Relaxed structures from a DFT study of In at the coincidence interface of Cu(111) with Ti-terminated TiN(111)

They can include metastable forms and reference structures, such as a clean host or a free molecule. Learned potentials proposed many of the starting structures, and made any amorphous part.

A periodic cell (Cu83InN27Ti36), relaxed in r2SCAN with the first 30 atoms held:
147
Lattice="7.5849 4.3791 0 -7.5849 4.3791 0 0 0 24.2582" pbc="T T T"
N 0.834 1.48 19.421
N -1.695 2.94 19.379
N 3.362 2.94 19.379
N -4.223 4.399 19.422
N 0.834 4.399 19.422
N 5.89 4.399 19.422
N -1.695 5.859 19.421
N 3.362 5.859 19.421
N 0.834 7.319 19.379
Ti -2.522 1.507 20.564
Ti 2.535 1.507 20.564
Ti -0.041 2.94 20.564
Ti 5.016 2.94 20.564
Ti -2.522 4.372 20.564
Ti 2.535 4.372 20.564
Ti 0.006 5.886 20.564
Ti 2.488 7.319 20.564
Ti 0.006 8.751 20.564
Cu -0.501 0.865 22.843
Cu -4.088 2.943 22.843
Cu -1.695 2.94 22.771
Cu 0.969 2.943 22.843
Cu 3.362 2.94 22.771
Cu -5.552 5.01 22.843
Cu -0.495 5.01 22.843
Cu 4.561 5.01 22.843
Cu -3.029 5.244 22.843
Cu 2.027 5.244 22.843
Cu -1.56 7.322 22.843
Cu 0.834 7.319 22.771
Cu -2.931 2.185 0.64
Cu -0.417 2.239 0.641
Cu 2.125 2.186 0.643
Cu -6.778 4.389 0.644
Cu -4.219 4.399 0.647
Cu -1.721 4.39 0.641
Cu 0.84 4.398 0.647
Cu 3.337 4.389 0.645
Cu 5.894 4.397 0.647
Cu -2.946 6.618 0.644
Cu -0.402 6.564 0.643
Cu 2.112 6.619 0.643
Cu -1.681 1.476 2.693
Cu 0.841 1.476 2.691
Cu -5.482 3.674 2.701
Cu -2.955 3.663 2.694
Cu -0.422 3.672 2.694
Cu 2.105 3.663 2.703
Cu 4.632 3.668 2.703
Cu -4.211 5.859 2.703
Cu -1.686 5.853 2.691
Cu 0.851 5.857 2.7
Cu 3.372 5.856 2.691
Cu -0.427 8.038 2.701
Cu -0.42 0.742 4.746
Cu -4.212 2.939 4.747
Cu -1.682 2.937 4.736
Cu 0.847 2.937 4.747
Cu -2.949 5.125 4.747
Cu -0.412 5.126 4.745
Cu 4.641 5.124 4.747
Cu 3.375 2.937 4.765
Cu -5.48 5.131 4.755
Cu 2.119 5.129 4.755
Cu -1.684 7.305 4.756
Cu 0.846 7.316 4.755
Cu -2.943 2.21 6.784
Cu -0.413 2.202 6.784
Cu 2.108 2.218 6.82
Cu -6.739 4.398 6.811
Cu -4.22 4.407 6.801
Cu -1.671 4.397 6.784
Cu 0.871 4.403 6.8
Cu 3.395 4.398 6.821
Cu 5.907 4.375 6.801
Cu -2.946 6.572 6.821
Cu -0.41 6.579 6.81
Cu 2.122 6.59 6.81
Cu -1.694 1.439 8.803
Cu -2.958 3.703 8.805
Cu -0.365 3.662 8.803
Cu 0.851 1.482 8.87
Cu 4.656 3.619 8.889
Cu -5.477 3.651 8.868
Cu 2.152 3.693 8.891
Cu -1.673 5.845 8.871
Cu -4.241 5.87 8.888
Cu 0.853 5.873 8.866
Cu 3.395 5.857 8.871
Cu -0.393 8.039 8.868
Cu -0.426 0.75 10.92
Cu -4.183 2.957 10.93
Cu -0.386 5.097 10.919
In -1.672 2.935 10.989
Cu 1.026 2.931 10.984
Cu -5.531 5.027 10.955
Cu 4.569 4.973 10.975
Cu 2.083 5.239 10.956
Cu -3.012 5.279 10.976
Cu -1.549 7.297 10.964
Cu 3.383 2.936 11.055
Cu 0.857 7.314 11.063
Ti -2.533 1.488 13.303
Ti 2.536 1.505 13.262
Ti -0.016 2.936 13.308
Ti 5.019 2.937 13.263
Ti -2.531 4.385 13.304
Ti 2.536 4.367 13.262
Ti 0.005 5.888 13.27
Ti 2.488 7.313 13.272
Ti 0.01 8.746 13.27
N -0.846 1.467 14.432
N -3.391 2.937 14.434
N 1.677 2.937 14.438
N -5.902 4.405 14.425
N -0.846 4.407 14.432
N 4.205 4.397 14.435
N 1.681 5.847 14.425
N -3.379 5.856 14.435
N -0.862 7.317 14.427
Ti -4.225 4.396 15.649
Ti 0.834 4.401 15.649
Ti 5.894 4.397 15.649
Ti -1.691 5.859 15.65
Ti 0.835 1.475 15.651
Ti -1.694 2.938 15.665
Ti 3.363 2.938 15.654
Ti 3.36 5.859 15.65
Ti 0.834 7.317 15.652
N -0.009 0.018 16.919
N -2.538 1.478 16.92
N 2.52 1.479 16.92
N -5.066 2.938 16.919
N -0.008 2.938 16.921
N 5.047 2.938 16.92
N -2.538 4.399 16.921
N 2.519 4.398 16.92
N -0.008 5.859 16.919
Ti -0.85 1.475 18.19
Ti -3.385 2.939 18.189
Ti 1.671 2.939 18.188
Ti -5.907 4.402 18.187
Ti -0.85 4.403 18.189
Ti 4.207 4.403 18.189
Ti -3.378 5.854 18.189
Ti 1.678 5.855 18.188
Ti -0.857 7.318 18.188

A periodic cell (Cu83InN27Ti36), relaxed in r2SCAN with the first 30 atoms held:
147
Lattice="7.5849 4.3791 0 -7.5849 4.3791 0 0 0 24.2582" pbc="T T T"
N 0.834 1.48 19.421
N -1.695 2.94 19.379
N 3.362 2.94 19.379
N -4.223 4.399 19.422
N 0.834 4.399 19.422
N 5.89 4.399 19.422
N -1.695 5.859 19.421
N 3.362 5.859 19.421
N 0.834 7.319 19.379
Ti -2.522 1.507 20.564
Ti 2.535 1.507 20.564
Ti -0.041 2.94 20.564
Ti 5.016 2.94 20.564
Ti -2.522 4.372 20.564
Ti 2.535 4.372 20.564
Ti 0.006 5.886 20.564
Ti 2.488 7.319 20.564
Ti 0.006 8.751 20.564
Cu -0.501 0.865 22.843
Cu -4.088 2.943 22.843
Cu -1.695 2.94 22.771
Cu 0.969 2.943 22.843
Cu 3.362 2.94 22.771
Cu -5.552 5.01 22.843
Cu -0.495 5.01 22.843
Cu 4.561 5.01 22.843
Cu -3.029 5.244 22.843
Cu 2.027 5.244 22.843
Cu -1.56 7.322 22.843
Cu 0.834 7.319 22.771
Cu -2.916 2.188 0.642
Cu -0.401 2.241 0.641
Cu 2.141 2.187 0.64
Cu -6.763 4.39 0.646
Cu -4.204 4.399 0.649
Cu -1.707 4.392 0.646
Cu 0.854 4.4 0.645
Cu 3.352 4.393 0.645
Cu 5.911 4.4 0.648
Cu -2.93 6.62 0.644
Cu -0.389 6.566 0.644
Cu 2.127 6.619 0.644
Cu -1.65 1.483 2.697
Cu 0.872 1.478 2.689
Cu -5.454 3.672 2.704
Cu -2.929 3.666 2.706
Cu -0.396 3.676 2.695
Cu 2.132 3.666 2.695
Cu 4.663 3.676 2.7
Cu -4.182 5.861 2.699
Cu -1.661 5.859 2.697
Cu 0.875 5.859 2.698
Cu 3.401 5.861 2.695
Cu -0.399 8.042 2.704
Cu -0.372 0.749 4.747
Cu -1.64 2.946 4.746
Cu 0.888 2.94 4.74
Cu 3.418 2.945 4.746
Cu -0.379 5.132 4.749
Cu 2.155 5.13 4.745
Cu -4.172 2.941 4.767
Cu -5.432 5.128 4.751
Cu -2.912 5.132 4.761
Cu 4.69 5.137 4.751
Cu -1.643 7.318 4.763
Cu 0.886 7.313 4.757
Cu -2.879 2.228 6.809
Cu -0.358 2.21 6.788
Cu 2.172 2.216 6.788
Cu -6.673 4.384 6.798
Cu -4.159 4.403 6.836
Cu -1.631 4.409 6.803
Cu 0.906 4.404 6.793
Cu 3.458 4.414 6.788
Cu 5.975 4.405 6.816
Cu -2.898 6.593 6.818
Cu -0.364 6.588 6.819
Cu 2.168 6.575 6.818
Cu 0.925 1.438 8.808
Cu -0.363 3.663 8.818
Cu 2.245 3.726 8.799
Cu -1.623 1.503 8.868
Cu -5.395 3.615 8.883
Cu -2.858 3.701 8.893
Cu 4.739 3.656 8.867
Cu -4.173 5.877 8.893
Cu -1.623 5.872 8.869
Cu 0.893 5.861 8.891
Cu 3.476 5.879 8.862
Cu -0.325 8.055 8.881
Cu -0.414 0.802 10.933
Cu 4.7 5.048 10.933
Cu -0.445 5.075 10.934
Cu -3.966 2.945 10.987
In 1.088 2.95 10.954
Cu 3.579 2.964 11.046
Cu -5.394 4.917 10.962
Cu -2.91 5.239 10.955
Cu 2.218 5.352 10.957
Cu -1.494 7.321 10.981
Cu -1.608 2.938 11.073
Cu 0.884 7.313 11.059
Ti -2.533 1.505 13.261
Ti 2.527 1.511 13.272
Ti 5.026 2.933 13.273
Ti -2.53 4.367 13.264
Ti 2.526 4.363 13.273
Ti 0.004 5.888 13.266
Ti 2.489 7.314 13.257
Ti 0.005 8.743 13.267
Ti -0.069 2.934 13.362
N -0.861 1.453 14.439
N -3.397 2.936 14.426
N -5.906 4.406 14.422
N -0.86 4.418 14.439
N 4.205 4.402 14.42
N -3.379 5.849 14.422
N 1.678 5.846 14.423
N -0.862 7.316 14.432
N 1.66 2.937 14.451
Ti -4.227 4.398 15.641
Ti 5.887 4.4 15.647
Ti -1.698 5.854 15.649
Ti 3.358 5.856 15.641
Ti 0.834 7.317 15.648
Ti 0.831 1.473 15.658
Ti -1.705 2.937 15.664
Ti 3.356 2.937 15.654
Ti 0.831 4.402 15.657
N -0.012 0.015 16.92
N -2.542 1.476 16.919
N 2.518 1.478 16.919
N -5.067 2.938 16.916
N -0.013 2.938 16.924
N 5.043 2.938 16.919
N -2.542 4.399 16.92
N 2.518 4.398 16.919
N -0.011 5.86 16.92
Ti -0.852 1.474 18.191
Ti -3.387 2.939 18.186
Ti 1.67 2.939 18.189
Ti -5.907 4.402 18.188
Ti -0.851 4.403 18.191
Ti 4.205 4.403 18.188
Ti -3.38 5.853 18.188
Ti 1.677 5.854 18.188
Ti -0.858 7.318 18.187

A periodic cell (Cu83InN27Ti36), relaxed in r2SCAN with the first 30 atoms held:
147
Lattice="7.5849 4.3791 0 -7.5849 4.3791 0 0 0 24.2582" pbc="T T T"
N 0.834 1.48 19.421
N -1.695 2.94 19.379
N 3.362 2.94 19.379
N -4.223 4.399 19.422
N 0.834 4.399 19.422
N 5.89 4.399 19.422
N -1.695 5.859 19.421
N 3.362 5.859 19.421
N 0.834 7.319 19.379
Ti -2.522 1.507 20.564
Ti 2.535 1.507 20.564
Ti -0.041 2.94 20.564
Ti 5.016 2.94 20.564
Ti -2.522 4.372 20.564
Ti 2.535 4.372 20.564
Ti 0.006 5.886 20.564
Ti 2.488 7.319 20.564
Ti 0.006 8.751 20.564
Cu -0.501 0.865 22.843
Cu -4.088 2.943 22.843
Cu -1.695 2.94 22.771
Cu 0.969 2.943 22.843
Cu 3.362 2.94 22.771
Cu -5.552 5.01 22.843
Cu -0.495 5.01 22.843
Cu 4.561 5.01 22.843
Cu -3.029 5.244 22.843
Cu 2.027 5.244 22.843
Cu -1.56 7.322 22.843
Cu 0.834 7.319 22.771
Cu -2.936 2.174 0.641
Cu -0.422 2.226 0.641
Cu 2.119 2.174 0.642
Cu -6.782 4.375 0.645
Cu -4.225 4.387 0.65
Cu -1.727 4.377 0.64
Cu 0.835 4.386 0.645
Cu 3.333 4.379 0.646
Cu 5.89 4.385 0.649
Cu -2.952 6.607 0.647
Cu -0.409 6.551 0.641
Cu 2.108 6.607 0.647
Cu -1.689 1.454 2.696
Cu 0.832 1.451 2.69
Cu -5.49 3.65 2.708
Cu -2.965 3.642 2.698
Cu -0.433 3.649 2.691
Cu 2.094 3.641 2.699
Cu 4.623 3.649 2.709
Cu -4.225 5.839 2.704
Cu -1.698 5.831 2.691
Cu 0.84 5.834 2.697
Cu 3.368 5.836 2.697
Cu -0.436 8.011 2.701
Cu -0.433 0.695 4.741
Cu -1.698 2.904 4.738
Cu 0.831 2.901 4.741
Cu -2.975 5.1 4.747
Cu -0.431 5.093 4.741
Cu 2.111 5.1 4.745
Cu -4.221 2.909 4.763
Cu 3.355 2.911 4.765
Cu -5.496 5.096 4.763
Cu 4.633 5.096 4.762
Cu -1.701 7.271 4.761
Cu 0.833 7.275 4.76
Cu -0.435 2.114 6.759
Cu -2.959 2.172 6.82
Cu 2.088 2.173 6.824
Cu -6.75 4.334 6.815
Cu 5.89 4.333 6.821
Cu -4.239 4.364 6.827
Cu -1.725 4.37 6.766
Cu 0.871 4.374 6.769
Cu 3.38 4.361 6.822
Cu -2.975 6.543 6.824
Cu -0.436 6.538 6.819
Cu 2.107 6.545 6.819
Cu 0.884 1.344 8.894
Cu -1.774 1.363 8.89
Cu -5.482 3.581 8.9
Cu -3.016 3.634 8.894
In -0.414 3.57 8.932
Cu 2.194 3.628 8.911
Cu 4.637 3.583 8.902
Cu -4.247 5.813 8.902
Cu -1.724 5.85 8.898
Cu 3.352 5.799 8.891
Cu 0.829 5.874 8.895
Cu -0.415 8.011 8.896
Cu -0.495 0.819 10.962
Cu -4.125 2.843 10.974
Cu -5.525 4.936 10.997
Cu 4.553 4.973 10.991
Cu -3.031 5.168 10.973
Cu 2.006 5.171 10.969
Cu -1.573 7.277 10.98
Cu 1.033 2.827 11.058
Cu -1.74 2.878 11.144
Cu 3.405 2.884 11.073
Cu -0.526 5 11.081
Cu 0.822 7.269 11.076
Ti -2.523 1.502 13.279
Ti 2.533 1.511 13.273
Ti -5.093 2.944 13.272
Ti -0.043 2.95 13.288
Ti 5.021 2.94 13.274
Ti -7.57 4.376 13.265
Ti -2.515 4.376 13.28
Ti 2.542 4.368 13.267
Ti 0.014 5.897 13.299
N -0.845 1.472 14.429
N -3.388 2.941 14.43
N 1.668 2.943 14.435
N -5.901 4.412 14.43
N -0.845 4.415 14.443
N 4.212 4.406 14.432
N -3.374 5.853 14.429
N 1.69 5.851 14.431
N -0.859 7.326 14.434
Ti 0.836 1.481 15.648
Ti -4.22 4.402 15.647
Ti 5.895 4.402 15.648
Ti 3.364 5.861 15.648
Ti -1.693 2.942 15.658
Ti 3.364 2.941 15.654
Ti 0.838 4.403 15.652
Ti -1.693 5.862 15.653
Ti 0.838 7.324 15.656
N -0.008 0.022 16.919
N -2.536 1.481 16.92
N 2.521 1.481 16.919
N -5.064 2.941 16.919
N -0.008 2.941 16.921
N 5.048 2.942 16.92
N -2.537 4.401 16.92
N 2.521 4.4 16.92
N -0.007 5.862 16.921
Ti -0.849 1.476 18.189
Ti -3.385 2.94 18.188
Ti 1.672 2.94 18.189
Ti -5.906 4.404 18.187
Ti -0.849 4.404 18.189
Ti 4.207 4.404 18.188
Ti -3.378 5.855 18.189
Ti 1.679 5.855 18.189
Ti -0.856 7.319 18.189

A periodic cell (Cu83InN27Ti36), relaxed in r2SCAN with the first 30 atoms held:
147
Lattice="7.5849 4.3791 0 -7.5849 4.3791 0 0 0 24.2582" pbc="T T T"
N 0.834 1.48 19.421
N -1.695 2.94 19.379
N 3.362 2.94 19.379
N -4.223 4.399 19.422
N 0.834 4.399 19.422
N 5.89 4.399 19.422
N -1.695 5.859 19.421
N 3.362 5.859 19.421
N 0.834 7.319 19.379
Ti -2.522 1.507 20.564
Ti 2.535 1.507 20.564
Ti -0.041 2.94 20.564
Ti 5.016 2.94 20.564
Ti -2.522 4.372 20.564
Ti 2.535 4.372 20.564
Ti 0.006 5.886 20.564
Ti 2.488 7.319 20.564
Ti 0.006 8.751 20.564
Cu -0.501 0.865 22.843
Cu -4.088 2.943 22.843
Cu -1.695 2.94 22.771
Cu 0.969 2.943 22.843
Cu 3.362 2.94 22.771
Cu -5.552 5.01 22.843
Cu -0.495 5.01 22.843
Cu 4.561 5.01 22.843
Cu -3.029 5.244 22.843
Cu 2.027 5.244 22.843
Cu -1.56 7.322 22.843
Cu 0.834 7.319 22.771
Cu -2.935 2.187 0.646
Cu -0.42 2.24 0.641
Cu 2.125 2.186 0.64
Cu -6.779 4.388 0.641
Cu -4.221 4.398 0.646
Cu -1.724 4.391 0.646
Cu 0.837 4.397 0.646
Cu 3.336 4.391 0.646
Cu 5.894 4.399 0.646
Cu -2.946 6.619 0.645
Cu -0.405 6.563 0.645
Cu 2.109 6.616 0.646
Cu -1.685 1.481 2.697
Cu 0.84 1.476 2.683
Cu -5.485 3.67 2.697
Cu -2.965 3.666 2.703
Cu -0.43 3.672 2.697
Cu 2.101 3.663 2.698
Cu 4.636 3.676 2.703
Cu 0.844 5.85 2.702
Cu -4.211 5.86 2.697
Cu -1.689 5.855 2.7
Cu 3.368 5.855 2.703
Cu -0.428 8.039 2.697
Cu -0.423 0.746 4.739
Cu -1.703 2.946 4.743
Cu 0.84 2.936 4.74
Cu 3.384 2.947 4.743
Cu -5.478 5.126 4.739
Cu 0.841 7.299 4.742
Cu -4.225 2.937 4.765
Cu -2.957 5.132 4.762
Cu -0.425 5.118 4.762
Cu 2.108 5.118 4.764
Cu 4.64 5.133 4.764
Cu -1.68 7.316 4.762
Cu -2.962 2.22 6.822
Cu -0.457 2.225 6.761
Cu 2.144 2.231 6.759
Cu -6.736 4.354 6.759
Cu -4.22 4.398 6.829
Cu -1.696 4.402 6.817
Cu 0.847 4.387 6.829
Cu 3.391 4.402 6.822
Cu 5.908 4.402 6.829
Cu -2.936 6.593 6.817
Cu -0.418 6.573 6.816
Cu 2.105 6.567 6.822
Cu -1.776 1.489 8.913
In 0.85 1.474 8.925
Cu -5.434 3.575 8.914
Cu 4.651 3.64 8.897
Cu -2.931 3.687 8.897
Cu -0.453 3.702 8.893
Cu 2.167 3.743 8.913
Cu -4.157 5.869 8.893
Cu -1.68 5.855 8.887
Cu 0.821 5.859 8.897
Cu 3.377 5.854 8.89
Cu -0.433 7.995 8.893
Cu -4.05 2.909 10.987
Cu -0.473 5.044 10.975
Cu 4.545 4.998 10.982
Cu -2.978 5.22 10.975
Cu 2.057 5.274 10.983
Cu -1.58 7.301 10.979
Cu -0.549 0.843 11.061
Cu 3.383 2.908 11.073
Cu -1.662 2.957 11.073
Cu 0.996 3.004 11.064
Cu -5.48 4.957 11.06
Cu 0.82 7.322 11.073
Ti -2.517 1.506 13.266
Ti 2.535 1.516 13.293
Ti -0.046 2.931 13.294
Ti 5.019 2.938 13.272
Ti -2.522 4.367 13.272
Ti 2.536 4.365 13.267
Ti 0.01 5.883 13.272
Ti 2.489 7.318 13.267
Ti 0.018 8.742 13.293
N -0.847 1.463 14.441
N -3.39 2.937 14.427
N 1.664 2.941 14.442
N -5.897 4.407 14.44
N -0.848 4.408 14.431
N 4.212 4.407 14.426
N -3.372 5.849 14.431
N 1.684 5.846 14.427
N -0.861 7.314 14.433
Ti -4.22 4.397 15.649
Ti 0.836 4.399 15.649
Ti 5.89 4.397 15.649
Ti -1.693 5.857 15.648
Ti 3.364 5.857 15.643
Ti 0.835 1.478 15.658
Ti -1.696 2.938 15.657
Ti 3.364 2.941 15.656
Ti 0.837 7.316 15.657
N -0.009 0.017 16.921
N -2.537 1.478 16.919
N 2.522 1.479 16.921
N -5.064 2.938 16.919
N -0.01 2.939 16.922
N 5.048 2.938 16.92
N -2.537 4.398 16.92
N 2.52 4.399 16.919
N -0.008 5.858 16.92
Ti -0.85 1.475 18.19
Ti -3.385 2.939 18.188
Ti 1.672 2.939 18.189
Ti -5.906 4.402 18.19
Ti -0.85 4.403 18.189
Ti 4.207 4.403 18.188
Ti -3.378 5.854 18.189
Ti 1.679 5.854 18.188
Ti -0.857 7.318 18.189

A periodic cell (Cu84InN27Ti36), relaxed in r2SCAN with the first 30 atoms held:
148
Lattice="7.5849 4.3791 0 -7.5849 4.3791 0 0 0 24.2582" pbc="T T T"
N 0.834 1.48 19.421
N -1.695 2.94 19.379
N 3.362 2.94 19.379
N -4.223 4.399 19.422
N 0.834 4.399 19.422
N 5.89 4.399 19.422
N -1.695 5.859 19.421
N 3.362 5.859 19.421
N 0.834 7.319 19.379
Ti -2.522 1.507 20.564
Ti 2.535 1.507 20.564
Ti -0.041 2.94 20.564
Ti 5.016 2.94 20.564
Ti -2.522 4.372 20.564
Ti 2.535 4.372 20.564
Ti 0.006 5.886 20.564
Ti 2.488 7.319 20.564
Ti 0.006 8.751 20.564
Cu -0.501 0.865 22.843
Cu -4.088 2.943 22.843
Cu -1.695 2.94 22.771
Cu 0.969 2.943 22.843
Cu 3.362 2.94 22.771
Cu -5.552 5.01 22.843
Cu -0.495 5.01 22.843
Cu 4.561 5.01 22.843
Cu -3.029 5.244 22.843
Cu 2.027 5.244 22.843
Cu -1.56 7.322 22.843
Cu 0.834 7.319 22.771
Cu -2.936 2.187 0.632
Cu -0.421 2.243 0.627
Cu 2.125 2.187 0.627
Cu -6.781 4.39 0.628
Cu -4.222 4.401 0.632
Cu -1.726 4.393 0.632
Cu 0.836 4.398 0.633
Cu 3.335 4.393 0.632
Cu 5.894 4.401 0.632
Cu -2.946 6.622 0.631
Cu -0.405 6.564 0.632
Cu 2.109 6.618 0.632
Cu -1.688 1.484 2.672
Cu 0.837 1.48 2.658
Cu -5.486 3.672 2.672
Cu -2.968 3.67 2.677
Cu -0.433 3.676 2.672
Cu 2.101 3.667 2.672
Cu 4.636 3.681 2.676
Cu -4.212 5.864 2.671
Cu -1.691 5.859 2.677
Cu 0.843 5.851 2.676
Cu 3.366 5.859 2.679
Cu -0.429 8.041 2.673
Cu -0.427 0.75 4.7
Cu -4.224 2.942 4.732
Cu -1.709 2.949 4.702
Cu 0.838 2.944 4.7
Cu 3.382 2.956 4.701
Cu -5.479 5.131 4.699
Cu -2.96 5.138 4.728
Cu -0.427 5.123 4.727
Cu 2.105 5.126 4.731
Cu 4.636 5.136 4.731
Cu -1.681 7.323 4.728
Cu 0.843 7.302 4.701
Cu -0.462 2.237 6.702
Cu 2.147 2.238 6.7
Cu -6.742 4.358 6.701
Cu -2.96 2.21 6.784
Cu -4.23 4.402 6.785
Cu -1.695 4.395 6.763
Cu 0.851 4.391 6.784
Cu 3.372 4.415 6.784
Cu 5.906 4.418 6.785
Cu -2.954 6.605 6.763
Cu -0.41 6.591 6.763
Cu 2.115 6.587 6.784
Cu 0.846 1.484 8.531
Cu -1.686 5.863 8.732
Cu -2.949 3.656 8.814
Cu -0.369 3.68 8.832
Cu 4.621 3.682 8.814
Cu -4.232 5.816 8.834
Cu 0.858 5.874 8.812
Cu -0.453 8.094 8.835
Cu -1.693 1.536 8.873
Cu -5.517 3.64 8.873
Cu 2.157 3.657 8.873
Cu 3.373 5.862 8.871
Cu -2.738 5 10.815
Cu -0.415 5.38 10.809
Cu -1.909 7.201 10.813
In 0.839 1.474 10.966
Cu -3.336 2.52 11.029
Cu 3.829 4.573 11.031
Cu 2.027 6.095 11.027
Cu 3.281 2.372 11.094
Cu -1.156 3.15 11.088
Cu 0.394 7.671 11.093
Cu 1.312 3.887 11.155
Cu -4.894 4.239 11.159
Cu 6.097 5.066 11.156
Ti -2.548 4.371 13.25
Ti -0.005 0.018 13.33
Ti -2.544 1.485 13.307
Ti 2.52 1.476 13.332
Ti -0.006 2.931 13.33
Ti 5.036 2.957 13.251
Ti 2.534 4.397 13.308
Ti 0.02 5.856 13.25
Ti 2.517 7.303 13.307
N -0.854 4.406 14.421
N -3.367 5.853 14.423
N -0.858 7.307 14.423
N -0.853 1.479 14.465
N -3.38 2.941 14.451
N 1.682 2.936 14.464
N -5.908 4.392 14.465
N 4.212 4.394 14.452
N 1.674 5.851 14.451
Ti -1.692 5.856 15.637
Ti 0.836 1.478 15.686
Ti -1.695 2.943 15.666
Ti 3.371 2.936 15.667
Ti -4.216 4.394 15.661
Ti 0.835 4.402 15.66
Ti 5.888 4.394 15.661
Ti 3.364 5.856 15.667
Ti 0.831 7.311 15.666
N -0.009 0.015 16.932
N -2.535 1.479 16.928
N 2.523 1.479 16.932
N -5.066 2.938 16.928
N -0.01 2.94 16.931
N 5.051 2.934 16.924
N -2.535 4.401 16.924
N 2.52 4.396 16.928
N -0.012 5.857 16.924
Ti -0.85 1.474 18.196
Ti -3.385 2.939 18.193
Ti 1.672 2.939 18.196
Ti -5.905 4.402 18.196
Ti -0.85 4.404 18.191
Ti 4.207 4.402 18.193
Ti -3.377 5.853 18.191
Ti 1.678 5.854 18.193
Ti -0.858 7.317 18.191

A periodic cell (Cu84InN27Ti36), relaxed in r2SCAN with the first 30 atoms held:
148
Lattice="7.5849 4.3791 0 -7.5849 4.3791 0 0 0 24.2582" pbc="T T T"
N 0.834 1.48 19.421
N -1.695 2.94 19.379
N 3.362 2.94 19.379
N -4.223 4.399 19.422
N 0.834 4.399 19.422
N 5.89 4.399 19.422
N -1.695 5.859 19.421
N 3.362 5.859 19.421
N 0.834 7.319 19.379
Ti -2.522 1.507 20.564
Ti 2.535 1.507 20.564
Ti -0.041 2.94 20.564
Ti 5.016 2.94 20.564
Ti -2.522 4.372 20.564
Ti 2.535 4.372 20.564
Ti 0.006 5.886 20.564
Ti 2.488 7.319 20.564
Ti 0.006 8.751 20.564
Cu -0.501 0.865 22.843
Cu -4.088 2.943 22.843
Cu -1.695 2.94 22.771
Cu 0.969 2.943 22.843
Cu 3.362 2.94 22.771
Cu -5.552 5.01 22.843
Cu -0.495 5.01 22.843
Cu 4.561 5.01 22.843
Cu -3.029 5.244 22.843
Cu 2.027 5.244 22.843
Cu -1.56 7.322 22.843
Cu 0.834 7.319 22.771
Cu -2.933 2.188 0.629
Cu -0.418 2.241 0.629
Cu 2.124 2.187 0.629
Cu -6.781 4.391 0.63
Cu -4.221 4.401 0.637
Cu -1.726 4.391 0.63
Cu 0.835 4.401 0.63
Cu 3.332 4.394 0.629
Cu 5.892 4.401 0.635
Cu -2.95 6.623 0.63
Cu -0.408 6.566 0.628
Cu 2.108 6.623 0.629
Cu -1.684 1.483 2.674
Cu 0.84 1.477 2.666
Cu -5.487 3.677 2.68
Cu -2.961 3.667 2.68
Cu -0.43 3.675 2.669
Cu 2.097 3.669 2.669
Cu 4.624 3.679 2.674
Cu -4.216 5.862 2.679
Cu -1.698 5.859 2.666
Cu 0.839 5.862 2.669
Cu 3.365 5.866 2.666
Cu -0.434 8.043 2.675
Cu -0.42 0.75 4.71
Cu -4.219 2.948 4.729
Cu -1.688 2.945 4.714
Cu 0.843 2.939 4.703
Cu 3.362 2.947 4.714
Cu -5.479 5.129 4.728
Cu -2.961 5.131 4.728
Cu -0.433 5.13 4.703
Cu 2.101 5.141 4.703
Cu 4.631 5.141 4.71
Cu -1.699 7.318 4.71
Cu 0.835 7.321 4.715
Cu -0.407 2.213 6.74
Cu 0.84 4.406 6.731
Cu 3.361 4.421 6.739
Cu 5.897 4.404 6.734
Cu -0.435 6.582 6.741
Cu -2.945 2.23 6.765
Cu 2.106 2.208 6.762
Cu -6.736 4.391 6.766
Cu -4.217 4.404 6.81
Cu -1.696 4.407 6.761
Cu -2.969 6.594 6.765
Cu 2.108 6.601 6.763
Cu 0.837 1.449 8.806
Cu -1.653 1.499 8.755
Cu -0.435 3.676 8.764
Cu 2.107 3.668 8.765
Cu 4.603 3.701 8.752
Cu -1.717 5.887 8.805
Cu 0.846 5.877 8.768
Cu 3.401 5.884 8.805
Cu -0.431 8.021 8.759
Cu -5.466 3.628 8.867
Cu -2.915 3.715 8.866
Cu -4.266 5.882 8.866
Cu -0.401 0.525 10.824
Cu 4.814 5.281 10.811
Cu -1.916 7.418 10.811
Cu -1.156 2.709 10.986
Cu 3.3 3.536 10.988
In 0.831 4.401 10.958
Cu 0.349 6.972 10.995
Cu 1.408 2.04 11.104
Cu -1.5 5.097 11.106
Cu 2.593 6.075 11.106
Cu -3.377 3.317 11.179
Cu -5.592 4.207 11.186
Cu -3.71 5.682 11.184
Ti -2.543 1.502 13.25
Ti 2.523 1.476 13.336
Ti -5.064 2.937 13.336
Ti -0.01 2.935 13.302
Ti 5.033 2.915 13.25
Ti -7.565 4.387 13.255
Ti -2.535 4.394 13.335
Ti 2.523 4.392 13.303
Ti -0.004 5.857 13.305
N -0.851 1.467 14.419
N 4.215 4.399 14.418
N -0.858 7.319 14.42
N -3.376 2.93 14.465
N 1.676 2.943 14.459
N -5.913 4.397 14.466
N -0.843 4.394 14.458
N 1.674 5.849 14.459
N -3.374 5.86 14.465
Ti 5.892 4.397 15.632
Ti 0.832 1.474 15.663
Ti -1.692 2.929 15.666
Ti 3.37 2.941 15.666
Ti -4.221 4.397 15.677
Ti 0.836 4.396 15.674
Ti -1.693 5.861 15.662
Ti 3.369 5.854 15.662
Ti 0.828 7.319 15.668
N -0.013 0.018 16.924
N -2.534 1.473 16.923
N 2.519 1.482 16.93
N -5.067 2.934 16.931
N -0.01 2.936 16.931
N 5.051 2.942 16.924
N -2.533 4.397 16.93
N 2.522 4.397 16.931
N -0.009 5.859 16.931
Ti -0.85 1.473 18.191
Ti -3.385 2.938 18.194
Ti 1.672 2.938 18.196
Ti -5.907 4.403 18.195
Ti -0.849 4.402 18.196
Ti 4.208 4.403 18.19
Ti -3.378 5.854 18.195
Ti 1.679 5.854 18.196
Ti -0.858 7.319 18.191
